Relaxed structures: P-3m1 TiTe2(0001) on Pm-3m MgAu(110)

5 cells of TiTe2(0001) on 4 of MgAu(110), with [1-100] along [001]; the film is strained by −0.7% and −2.7% in the plane and +2.1% along its normal. The learned potential PET-MAD placed the film on the substrate, for up to three pairs of terminations. DFT then relaxed up to 6 Å on each side of the interface, with the rest of the substrate held and the rest of the film rigid, and the same atoms of each slab alone.

The interface (20 Au, 20 Mg, 20 Te and 10 Ti atoms), relaxed in r2SCAN+rVV10:
70
Lattice="-6.5066 0 0 -3.2533 -9.2018 0 0 0 35.84" pbc="T T F"
Mg -6.507 -4.601 6.911
Mg -3.254 -4.601 6.911
Mg -3.254 0 6.911
Mg -0.001 0 6.911
Au -8.133 -6.904 7.074
Au -4.88 -6.904 7.074
Au -4.88 -2.303 7.074
Au -1.626 -2.303 7.074
Mg -6.508 -6.901 9.27
Mg -3.255 -6.901 9.27
Au -4.883 -4.602 9.267
Au -1.63 -4.602 9.267
Mg -6.508 -2.3 9.27
Mg -3.255 -2.3 9.27
Au -4.883 -0.001 9.267
Au -1.63 -0.001 9.267
Au -8.133 -6.901 11.562
Au -4.88 -6.901 11.562
Mg -6.507 -4.601 11.562
Mg -3.253 -4.601 11.562
Au -4.88 -2.3 11.562
Au -1.627 -2.3 11.562
Mg -3.253 0 11.562
Mg 0 0 11.562
Mg -6.496 -6.918 13.816
Mg -3.259 -6.9 13.835
Mg -6.494 -2.304 13.818
Mg -3.262 -2.31 13.833
Au -4.87 -9.191 13.92
Au -8.115 -4.604 13.87
Au -4.902 -4.613 13.943
Au -4.889 -0.027 13.926
Au -8.091 -6.926 15.97
Au -4.894 -6.875 16.043
Au -4.887 -2.325 16.045
Au -1.592 -2.288 15.966
Mg -3.213 -4.607 16.206
Mg -3.253 -9.191 16.276
Mg -6.54 -4.602 16.295
Mg -3.245 -0.017 16.265
Te -8.315 -8.233 18.831
Te -1.833 -4.58 18.847
Te -1.81 -0.925 18.83
Te -5.043 -6.446 18.862
Te -5.042 -2.716 18.864
Ti -6.171 -8.26 20.586
Ti -2.916 -6.436 20.609
Ti -6.156 -4.579 20.558
Ti -2.915 -2.725 20.61
Ti -6.171 -0.896 20.584
Te -4.012 -8.264 22.284
Te -7.25 -6.409 22.271
Te -4.009 -4.576 22.273
Te -7.25 -2.739 22.272
Te -4.011 -0.887 22.281
Te -8.359 -8.262 25.508
Te -5.105 -6.422 25.508
Te -1.852 -4.582 25.508
Te -5.105 -2.741 25.508
Te -1.852 -0.901 25.508
Ti -6.2 -8.274 27.24
Ti -2.947 -6.434 27.24
Ti -6.2 -4.594 27.24
Ti -2.947 -2.753 27.24
Ti -6.2 -0.913 27.24
Te -4.043 -8.265 28.98
Te -7.296 -6.425 28.98
Te -4.043 -4.585 28.98
Te -7.296 -2.744 28.98
Te -4.043 -0.904 28.98

The strained slab of P-3m1 TiTe2(0001) alone (20 Te and 10 Ti atoms), relaxed in r2SCAN+rVV10:
30
Lattice="-6.5066 0 0 -3.2533 -9.2018 0 0 0 24" pbc="T T F"
Te -8.318 -8.254 6.906
Te -5.064 -6.414 6.906
Te -1.811 -4.574 6.906
Te -5.065 -2.733 6.906
Te -1.811 -0.893 6.906
Ti -6.154 -8.256 8.645
Ti -2.9 -6.416 8.645
Ti -6.153 -4.575 8.645
Ti -2.899 -2.735 8.645
Ti -6.153 -0.895 8.645
Te -3.997 -8.251 10.363
Te -7.25 -6.411 10.363
Te -3.997 -4.571 10.363
Te -7.25 -2.73 10.363
Te -3.997 -0.89 10.363
Te -8.35 -8.256 13.607
Te -5.097 -6.416 13.607
Te -1.844 -4.575 13.607
Te -5.097 -2.735 13.607
Te -1.844 -0.895 13.607
Ti -6.192 -8.268 15.338
Ti -2.938 -6.428 15.338
Ti -6.192 -4.588 15.338
Ti -2.938 -2.747 15.338
Ti -6.192 -0.907 15.338
Te -4.035 -8.259 17.078
Te -7.288 -6.419 17.078
Te -4.035 -4.579 17.078
Te -7.288 -2.738 17.078
Te -4.035 -0.898 17.078
